Relaxed point defects in Al5Co4Si (P3m1)

Each is one defect in a periodic cell, named by the atoms that it adds and removes. Nearby atoms may have rearranged, and its site needn't be the most stable one. Unless it was free, the lattice is the bulk crystal's, which may come from another functional.

One interstitial H atom (Al15Co12HSi3, net moment 1.6 μB), relaxed in r2SCAN with the lattice free:
31
Lattice="-5.9555 -3.4513 -0.0105 5.9444 -3.432 0.0209 0.0253 -0.0146 9.5651" pbc="T T T"
Al -5.903 -3.481 0.043
Co -3.915 -4.629 0.751
Co 0.044 -4.598 0.774
Co -1.951 -1.189 0.764
Al -1.948 -5.764 1.684
Al -3.924 -2.33 1.691
Al 0.045 -2.319 1.702
Si -3.933 -4.618 3.071
Si 0.029 -4.614 3.085
Si -1.944 -1.168 3.075
Co -1.958 -5.758 4.007
Co -3.933 -2.325 4.014
Co 0.036 -2.313 4.025
Al -5.925 -3.468 4.742
Al -1.951 -3.463 4.752
Al 2.014 -3.461 4.762
Co -3.94 -4.614 5.37
Co 0.029 -4.604 5.384
Co -1.953 -1.173 5.373
Al -1.987 -5.742 6.397
Al -3.942 -2.329 6.43
Al 0.036 -2.304 6.44
H -0.906 -6.366 7.893
Al -3.935 -4.617 7.859
Al 0.081 -4.563 7.863
Al -1.963 -1.239 7.852
Co -1.901 -5.791 8.844
Co -3.917 -2.332 8.873
Co 0.051 -2.324 8.884
Al -1.925 -3.492 9.533
Al 2.052 -3.469 9.544
